Relaxed surfaces of LaFeRhSi2 (P4/nmm)

Miller indices refer to the conventional cell with roughly a = 4.1 Å, c = 10.2 Å. A slab's termination, or an adsorbate's site, needn't be the most stable one. Unless it was free, the lattice is the bulk crystal's, which may come from another functional.

A (001) slab with Fe4La4Si4 beyond the crystal's formula (Fe8La8Rh4Si12), relaxed in r2SCAN:
32
Lattice="5.7875 0 0 0 5.8536 0 0 0 30.8726" pbc="T T F"
La 0 1.463 8.023
La 2.894 4.39 8.023
Si 2.894 1.463 9.082
Si 0 4.39 9.082
Fe 1.447 0 10.305
Fe 4.341 0 10.305
Fe 1.447 2.927 10.305
Fe 4.341 2.927 10.305
Si 0 1.463 11.507
Si 2.894 4.39 11.507
La 2.894 1.463 12.799
La 0 4.39 12.799
Si 0 1.463 14.205
Si 2.894 4.39 14.205
Rh 1.447 0 15.436
Rh 4.341 0 15.436
Rh 1.447 2.927 15.436
Rh 4.341 2.927 15.436
Si 2.894 1.463 16.667
Si 0 4.39 16.667
La 0 1.463 18.073
La 2.894 4.39 18.073
Si 2.894 1.463 19.366
Si 0 4.39 19.366
Fe 1.447 0 20.568
Fe 4.341 0 20.568
Fe 1.447 2.927 20.568
Fe 4.341 2.927 20.568
Si 0 1.463 21.79
Si 2.894 4.39 21.79
La 2.894 1.463 22.85
La 0 4.39 22.85

A (001) slab with Fe8La8Si10 beyond the crystal's formula (Fe16La16Rh8Si26), relaxed in r2SCAN:
66
Lattice="8.2316 0 0 0.0935 8.2311 0 0 0 33.6761" pbc="T T F"
Si 3.121 3.086 8.104
La 1.094 1.081 9.298
La 5.11 1.074 9.289
La 1.132 5.098 9.289
La 5.149 5.09 9.298
Si 7.284 7.201 10.426
Si 3.121 3.086 10.486
Si 7.237 3.086 10.489
Si 3.168 7.201 10.489
Fe 3.092 1.031 11.722
Fe 7.217 1.011 11.708
Fe 1.066 3.08 11.722
Fe 5.176 3.093 11.722
Fe 3.151 5.14 11.722
Fe 7.257 5.161 11.708
Fe 1.093 7.205 11.708
Fe 5.243 7.197 11.708
Si 1.04 1.028 12.929
Si 5.153 1.031 12.918
Si 1.089 5.141 12.918
Si 5.202 5.144 12.933
La 3.121 3.086 14.219
La 7.237 3.086 14.194
La 3.168 7.202 14.194
La 7.284 7.202 14.198
Si 1.039 1.027 15.61
Si 5.158 1.026 15.606
Si 1.085 5.146 15.606
Si 5.204 5.145 15.608
Rh 3.099 1.027 16.839
Rh 7.212 1.029 16.84
Rh 1.062 3.088 16.839
Rh 5.181 3.086 16.838
Rh 3.144 5.145 16.838
Rh 7.261 5.144 16.839
Rh 1.111 7.2 16.84
Rh 5.226 7.202 16.839
Si 3.123 3.087 18.068
Si 7.235 3.088 18.072
Si 3.17 7.2 18.072
Si 7.283 7.2 18.07
La 1.04 1.029 19.459
La 5.156 1.028 19.484
La 1.087 5.144 19.484
La 5.203 5.144 19.48
Si 3.121 3.086 20.749
Si 7.284 7.202 20.745
Si 7.24 3.084 20.76
Si 3.166 7.204 20.76
Fe 3.096 1.035 21.956
Fe 7.217 1.022 21.956
Fe 1.07 3.084 21.956
Fe 5.176 3.103 21.97
Fe 3.161 5.141 21.97
Fe 7.243 5.148 21.97
Fe 1.104 7.205 21.956
Fe 5.23 7.184 21.97
Si 1.04 1.029 23.192
Si 5.156 1.028 23.19
Si 1.087 5.144 23.19
Si 5.203 5.144 23.252
La 3.068 3.033 24.38
La 7.283 3.04 24.389
La 3.123 7.248 24.389
La 7.338 7.255 24.38
Si 1.04 1.029 25.574

A (001) slab with Fe8La6Si10 beyond the crystal's formula (Fe16La14Rh8Si26), relaxed in r2SCAN:
64
Lattice="8.2316 0 0 0.0935 8.2311 0 0 0 30.8726" pbc="T T F"
La 5.161 1.118 8.008
La 1.177 5.148 8.008
La 1.091 1.079 8.077
Si 4.964 4.908 8.834
Si 7.339 7.256 8.963
Si 7.251 3.09 9.091
Si 3.172 7.216 9.091
Si 3.168 3.132 9.271
Fe 7.129 5.216 10.226
Fe 5.297 7.07 10.226
Fe 3.158 1.02 10.307
Fe 7.261 0.998 10.321
Fe 1.055 3.147 10.307
Fe 1.081 7.25 10.321
Fe 5.276 3.044 10.376
Fe 3.103 5.241 10.376
Si 5.187 0.976 11.487
Si 1.079 1.066 11.49
Si 1.035 5.175 11.487
Si 5.165 5.107 11.596
La 3.124 3.088 12.774
La 7.242 3.086 12.803
La 3.168 7.206 12.803
La 7.282 7.199 12.798
Si 1.042 1.031 14.213
Si 5.161 1.023 14.206
Si 1.081 5.149 14.206
Si 5.201 5.142 14.204
Rh 3.101 1.026 15.437
Rh 7.215 1.03 15.444
Rh 1.061 3.089 15.437
Rh 5.178 3.085 15.432
Rh 3.144 5.143 15.432
Rh 7.258 5.146 15.437
Rh 1.112 7.203 15.444
Rh 5.229 7.2 15.437
Si 3.119 3.084 16.662
Si 7.233 3.093 16.669
Si 3.175 7.198 16.669
Si 7.285 7.203 16.67
La 1.038 1.026 18.101
La 5.152 1.029 18.072
La 1.087 5.14 18.072
La 5.205 5.146 18.076
Si 7.322 7.239 19.278
Si 3.083 3.048 19.384
Si 7.207 3.14 19.387
Si 3.221 7.171 19.387
Fe 7.117 1.071 20.499
Fe 1.152 7.105 20.499
Fe 3.107 0.968 20.568
Fe 1.004 3.095 20.568
Fe 5.132 3.117 20.553
Fe 3.175 5.096 20.553
Fe 7.19 5.276 20.649
Fe 5.358 7.13 20.649
Si 0.994 0.983 21.603
Si 5.142 1.026 21.784
Si 1.084 5.13 21.784
Si 5.148 5.09 21.912
Si 7.523 7.438 22.039
La 3.071 3.036 22.797
La 7.233 2.997 22.867
La 3.079 7.198 22.867

A (001) slab with La4Rh4Si4 beyond the crystal's formula (Fe4La8Rh8Si12), relaxed in r2SCAN:
32
Lattice="5.7875 0 0 0 5.8536 0 0 0 31.1606" pbc="T T F"
La 2.894 1.463 8.025
La 0 4.39 8.025
Si 0 1.463 9.176
Si 2.894 4.39 9.176
Rh 1.447 0 10.449
Rh 4.341 0 10.449
Rh 1.447 2.927 10.449
Rh 4.341 2.927 10.449
Si 2.894 1.463 11.723
Si 0 4.39 11.723
La 0 1.463 13.046
La 2.894 4.39 13.046
Si 2.894 1.463 14.354
Si 0 4.39 14.354
Fe 1.447 0 15.58
Fe 4.341 0 15.58
Fe 1.447 2.927 15.58
Fe 4.341 2.927 15.58
Si 0 1.463 16.807
Si 2.894 4.39 16.807
La 2.894 1.463 18.114
La 0 4.39 18.114
Si 0 1.463 19.438
Si 2.894 4.39 19.438
Rh 1.447 0 20.712
Rh 4.341 0 20.712
Rh 1.447 2.927 20.712
Rh 4.341 2.927 20.712
Si 2.894 1.463 21.985
Si 0 4.39 21.985
La 0 1.463 23.136
La 2.894 4.39 23.136

A (001) slab with La8Rh8Si10 beyond the crystal's formula (Fe8La16Rh16Si26), relaxed in r2SCAN:
66
Lattice="5.8536 0 0 0 11.5749 0 0 0 33.7221" pbc="T T F"
Si 1.463 0 8.116
La 4.39 0 9.103
La 1.463 2.866 9.206
La 1.463 8.71 9.209
La 4.39 5.788 9.339
Si 1.463 0 10.483
Si 4.39 2.893 10.457
Si 1.463 5.787 10.474
Si 4.39 8.682 10.459
Rh 2.932 1.453 11.743
Rh 5.847 1.453 11.743
Rh 2.927 4.338 11.743
Rh 5.853 4.338 11.743
Rh 2.927 7.236 11.744
Rh 5.853 7.236 11.744
Rh 2.932 10.123 11.743
Rh 5.847 10.123 11.743
Si 4.39 0 12.974
Si 1.463 2.888 12.983
Si 4.39 5.787 12.989
Si 1.463 8.687 12.983
La 1.463 0 14.347
La 4.39 2.903 14.364
La 1.463 5.788 14.35
La 4.39 8.672 14.363
Si 4.389 -0.001 15.654
Si 1.463 2.888 15.651
Si 4.39 5.789 15.66
Si 1.463 8.686 15.664
Fe 2.928 1.447 16.861
Fe 5.851 1.447 16.861
Fe 0 4.333 16.859
Fe 2.925 4.333 16.859
Fe 0.003 7.234 16.861
Fe 2.922 7.234 16.861
Fe 0 10.136 16.863
Fe 2.925 10.135 16.864
Si 1.463 0.005 18.071
Si 4.389 2.895 18.068
Si 1.463 5.782 18.058
Si 4.39 8.68 18.062
La 1.463 2.894 19.375
La 4.39 5.796 19.359
La 1.463 8.681 19.372
La 4.39 11.566 19.358
Si 1.463 0.006 20.739
Si 4.39 2.894 20.748
Si 1.463 5.782 20.739
Si 4.39 8.681 20.733
Rh 2.932 1.441 21.98
Rh 5.847 1.441 21.98
Rh 2.932 4.346 21.979
Rh 5.847 4.346 21.979
Rh 2.927 7.233 21.978
Rh 5.853 7.233 21.978
Rh 2.927 10.131 21.979
Rh 5.853 10.131 21.979
Si 1.463 2.893 23.239
Si 1.463 8.681 23.248
Si 4.39 0.001 23.266
Si 4.39 5.786 23.263
La 4.39 8.681 24.383
La 1.463 0.028 24.516
La 1.463 5.759 24.513
La 4.39 2.894 24.619
Si 1.463 2.893 25.606

A (001) slab with La6Rh8Si8 beyond the crystal's formula (Fe8La14Rh16Si24), relaxed in r2SCAN:
62
Lattice="8.2316 0 0 0.0935 8.2311 0 0 0 31.1606" pbc="T T F"
La 3.123 3.086 8.096
La 7.237 3.086 8.092
La 3.169 7.203 8.092
Si 1.033 1.023 9.197
Si 5.17 1.015 9.197
Si 1.073 5.159 9.196
Si 5.209 5.152 9.197
Rh 3.1 1.036 10.473
Rh 7.217 1.015 10.453
Rh 1.07 3.089 10.473
Rh 5.173 3.085 10.473
Rh 3.143 5.138 10.473
Rh 7.258 5.159 10.452
Rh 1.096 7.206 10.452
Rh 5.24 7.199 10.453
Si 3.121 3.088 11.737
Si 7.237 3.087 11.671
Si 3.168 7.203 11.671
Si 7.285 7.202 11.739
La 1.048 1.036 13.079
La 5.149 1.036 13.079
La 1.093 5.139 13.078
La 5.195 5.137 13.079
Si 3.122 3.086 14.383
Si 7.236 3.085 14.376
Si 3.17 7.204 14.376
Si 7.284 7.203 14.36
Fe 3.096 1.026 15.58
Fe 7.217 1.027 15.58
Fe 1.061 3.088 15.581
Fe 5.182 3.089 15.58
Fe 3.143 5.147 15.581
Fe 7.263 5.147 15.58
Fe 1.109 7.2 15.58
Fe 5.228 7.199 15.58
Si 1.043 1.03 16.785
Si 5.156 1.029 16.778
Si 1.088 5.144 16.801
Si 5.202 5.142 16.785
La 3.129 3.079 18.082
La 7.231 3.079 18.081
La 3.176 7.209 18.082
La 7.279 7.208 18.083
Si 5.157 1.028 19.424
Si 1.087 5.145 19.422
Si 1.041 1.028 19.489
Si 5.204 5.144 19.489
Rh 3.105 1.03 20.688
Rh 7.208 1.026 20.687
Rh 1.061 3.1 20.707
Rh 5.178 3.08 20.688
Rh 3.132 5.147 20.708
Rh 7.276 5.141 20.709
Rh 1.114 7.188 20.709
Rh 5.229 7.209 20.687
Si 3.108 3.101 21.964
Si 7.245 3.092 21.963
Si 3.163 7.195 21.963
Si 7.299 7.188 21.964
La 1.042 1.029 23.068
La 5.155 1.03 23.064
La 5.203 5.143 23.068
